Relaxed structures: Mo(110) on YPO4(100) (zircon structure)

The metal film is strained to fit the substrate, and the learned potential PET-MAD placed it. DFT then relaxed the substrate's upper half and the film's two nearest planes, with the rest of the film rigid.

The substrate's slab alone (48 O, 12 P and 12 Y atoms), relaxed in r2SCAN+rVV10:
72
Lattice="6.0188 0 0 0 13.7528 0 0 0 28.9777" pbc="T T F"
O 4 0 5.5
O 3.521 3.437 5.5
O 4 6.876 5.5
O 3.521 10.314 5.5
P 2.992 0 6.623
O 1.987 1.187 6.608
O 5.536 2.251 6.607
P 4.531 3.439 6.621
O 5.535 4.627 6.606
O 1.987 5.688 6.609
P 2.992 6.876 6.623
O 1.987 8.064 6.608
O 5.536 9.127 6.607
P 4.531 10.315 6.621
O 5.535 11.503 6.606
O 1.987 12.565 6.609
Y 5.924 0 6.743
Y 1.598 3.439 6.745
Y 5.924 6.877 6.743
Y 1.598 10.315 6.745
O 3.885 0 7.911
O 3.639 3.438 7.911
O 3.885 6.877 7.911
O 3.639 10.314 7.911
O 0.538 0 8.936
O 0.965 3.439 8.935
O 0.538 6.876 8.936
O 0.965 10.316 8.935
P 1.505 0 10.14
Y 4.514 0 10.14
O 2.463 1.206 10.14
O 5.06 2.233 10.14
P 0 3.438 10.14
Y 3.009 3.438 10.14
O 5.06 4.644 10.14
O 2.463 5.671 10.14
P 1.505 6.876 10.14
Y 4.514 6.876 10.14
O 2.463 8.082 10.14
O 5.06 9.109 10.14
P 0 10.315 10.14
Y 3.009 10.315 10.14
O 5.06 11.52 10.14
O 2.463 12.547 10.14
O 0.538 0 11.346
O 0.966 3.439 11.346
O 0.538 6.876 11.346
O 0.966 10.315 11.346
O 3.639 3.437 12.37
O 3.887 6.874 12.37
O 3.639 10.313 12.37
O 3.887 13.751 12.37
Y 5.925 -0.001 13.538
Y 1.599 3.437 13.537
Y 5.925 6.875 13.538
Y 1.599 10.314 13.537
P 2.993 -0.001 13.658
O 1.988 1.186 13.668
O 5.538 2.25 13.673
P 4.532 3.437 13.659
O 5.535 4.626 13.673
O 1.988 5.688 13.672
P 2.993 6.875 13.658
O 1.988 8.063 13.668
O 5.538 9.127 13.673
P 4.532 10.313 13.659
O 5.535 11.502 13.673
O 1.988 12.564 13.672
O 4.002 0 14.781
O 3.522 3.434 14.78
O 4.002 6.877 14.781
O 3.522 10.31 14.78

The strained film alone (48 Mo atoms), relaxed in r2SCAN+rVV10:
48
Lattice="6.0188 0 0 0 13.7528 0 0 0 28.9777" pbc="T T F"
Mo 0.401 0.037 17.061
Mo 3.41 0.037 17.061
Mo 1.905 2.329 17.061
Mo 4.915 2.329 17.061
Mo 0.401 4.621 17.061
Mo 3.41 4.621 17.061
Mo 1.905 6.913 17.061
Mo 4.915 6.913 17.061
Mo 0.401 9.205 17.061
Mo 3.41 9.205 17.061
Mo 1.905 11.498 17.061
Mo 4.915 11.498 17.061
Mo 1.904 0.037 19.19
Mo 4.913 0.037 19.19
Mo 0.399 2.329 19.19
Mo 3.409 2.329 19.19
Mo 1.904 4.621 19.19
Mo 4.913 4.621 19.19
Mo 0.399 6.913 19.19
Mo 3.409 6.913 19.19
Mo 1.904 9.205 19.19
Mo 4.913 9.205 19.19
Mo 0.399 11.497 19.19
Mo 3.409 11.497 19.19
Mo 0.396 0.038 21.447
Mo 3.406 0.038 21.447
Mo 1.901 2.33 21.447
Mo 4.91 2.33 21.447
Mo 0.396 4.622 21.447
Mo 3.406 4.622 21.447
Mo 1.901 6.914 21.447
Mo 4.91 6.914 21.447
Mo 0.396 9.206 21.447
Mo 3.406 9.206 21.447
Mo 1.901 11.498 21.447
Mo 4.91 11.498 21.447
Mo 1.901 0.038 23.67
Mo 4.91 0.038 23.67
Mo 0.396 2.33 23.67
Mo 3.406 2.33 23.67
Mo 1.901 4.622 23.67
Mo 4.91 4.622 23.67
Mo 0.396 6.914 23.67
Mo 3.406 6.914 23.67
Mo 1.901 9.206 23.67
Mo 4.91 9.206 23.67
Mo 0.396 11.498 23.67
Mo 3.406 11.498 23.67
